Relaxed surfaces of AlCuF4 (P21/c)

Miller indices refer to the conventional cell with roughly a = 6.7 Å, b = 5.0 Å, c = 5.0 Å, beta = 111.8°. A slab's termination, or an adsorbate's site, needn't be the most stable one. Unless it was free, the lattice is the bulk crystal's, which may come from another functional.

A (10-1) slab (4 Al, 4 Cu and 16 F atoms), relaxed in r2SCAN with the first 8 atoms held:
24
Lattice="4.9111 0 0 0 6.4578 0 0 0 24.539" pbc="T T F"
Cu 2.456 1.446 11.094
Al 0 4.675 11.094
F 4.543 6.294 11.774
F 1.455 4.572 12.161
F 3.911 3.887 12.378
F 2.088 2.165 12.765
Cu 0 0.555 13.445
Al 2.456 3.784 13.445
F 2.933 4.919 7.534
F 1.409 0.548 8.008
Al 2.478 5.826 8.827
Cu 0.8 1.837 9.174
F 3.321 0.756 9.544
F 1.057 5.363 9.797
F 3.467 4.821 10.024
F 0.26 3.035 10.45
F 2.716 5.424 14.089
F 1.011 3.639 14.515
F 3.512 3.096 14.742
F 0.865 1.245 14.995
Cu 3.256 0.165 15.365
Al 0.023 2.633 15.712
F 3.865 1.453 16.531
F 0.477 3.541 17.005

A (10-1) slab with CO added as an adsorbate (8 Al, 1 C, 8 Cu, 32 F and 1 O atoms), relaxed in r2SCAN with the first 32 atoms held:
50
Lattice="4.9111 6.4578 0 -4.9111 6.4578 0 0 0 24.539" pbc="T T F"
F -1.978 4.919 6.284
F 2.933 4.919 6.284
F -3.502 7.006 6.758
F 1.409 7.006 6.758
Al -2.433 5.826 7.577
Al 2.478 5.826 7.577
Cu 0.8 1.837 7.924
Cu 0.8 8.294 7.924
F -1.59 7.214 8.294
F 3.321 7.214 8.294
F -3.854 5.363 8.547
F 1.057 5.363 8.547
F -1.444 4.821 8.774
F 3.467 4.821 8.774
F 0.26 3.035 9.2
F 0.26 9.493 9.2
Al 0 4.675 9.844
Cu -2.456 7.904 9.844
Cu 2.456 7.904 9.844
Al 0 11.133 9.844
F -0.368 6.294 10.524
F 4.543 6.294 10.524
F -3.456 4.572 10.911
F 1.455 4.572 10.911
F -1 3.887 11.128
F -1 10.345 11.128
F -2.823 8.623 11.515
F 2.088 8.623 11.515
Cu 0 0.555 12.195
Al -2.456 3.784 12.195
Al 2.456 3.784 12.195
Cu 0 7.013 12.195
F -2.218 5.438 12.821
F 2.812 5.381 12.946
F 1.028 3.559 13.314
F 1.018 10.083 13.283
F -1.399 3.156 13.491
F -1.39 9.462 13.457
F -4.013 7.579 13.732
F 0.877 7.678 13.751
Cu -1.654 6.613 14.108
Al -0.061 2.443 14.39
Al 0.023 9.063 14.443
Cu 2.867 5.848 14.907
F 3.683 7.658 14.888
F -1.016 7.87 15.3
F 0.331 10.049 15.734
F 0.36 3.18 15.802
C 2.577 4.965 16.413
O 2.474 4.456 17.416

A (10-1) slab (8 Al, 8 Cu and 32 F atoms), relaxed in r2SCAN with the first 32 atoms held:
48
Lattice="4.9111 6.4578 0 -4.9111 6.4578 0 0 0 24.539" pbc="T T F"
F -1.978 4.919 6.284
F 2.933 4.919 6.284
F -3.502 7.006 6.758
F 1.409 7.006 6.758
Al -2.433 5.826 7.577
Al 2.478 5.826 7.577
Cu 0.8 1.837 7.924
Cu 0.8 8.294 7.924
F -1.59 7.214 8.294
F 3.321 7.214 8.294
F -3.854 5.363 8.547
F 1.057 5.363 8.547
F -1.444 4.821 8.774
F 3.467 4.821 8.774
F 0.26 3.035 9.2
F 0.26 9.493 9.2
Al 0 4.675 9.844
Cu -2.456 7.904 9.844
Cu 2.456 7.904 9.844
Al 0 11.133 9.844
F -0.368 6.294 10.524
F 4.543 6.294 10.524
F -3.456 4.572 10.911
F 1.455 4.572 10.911
F -1 3.887 11.128
F -1 10.345 11.128
F -2.823 8.623 11.515
F 2.088 8.623 11.515
Cu 0 0.555 12.195
Al -2.456 3.784 12.195
Al 2.456 3.784 12.195
Cu 0 7.013 12.195
F -2.194 5.423 12.84
F 2.715 5.423 12.84
F 1.011 3.637 13.265
F 1.011 10.097 13.265
F -1.399 3.094 13.492
F -1.399 9.553 13.492
F 0.866 1.244 13.744
F 0.866 7.703 13.744
Cu -1.652 6.621 14.117
Cu 3.257 6.62 14.117
Al 0.023 2.632 14.462
Al 0.023 9.092 14.462
F -1.045 1.452 15.282
F -1.045 7.91 15.282
F 0.476 3.541 15.754
F 0.476 9.999 15.755
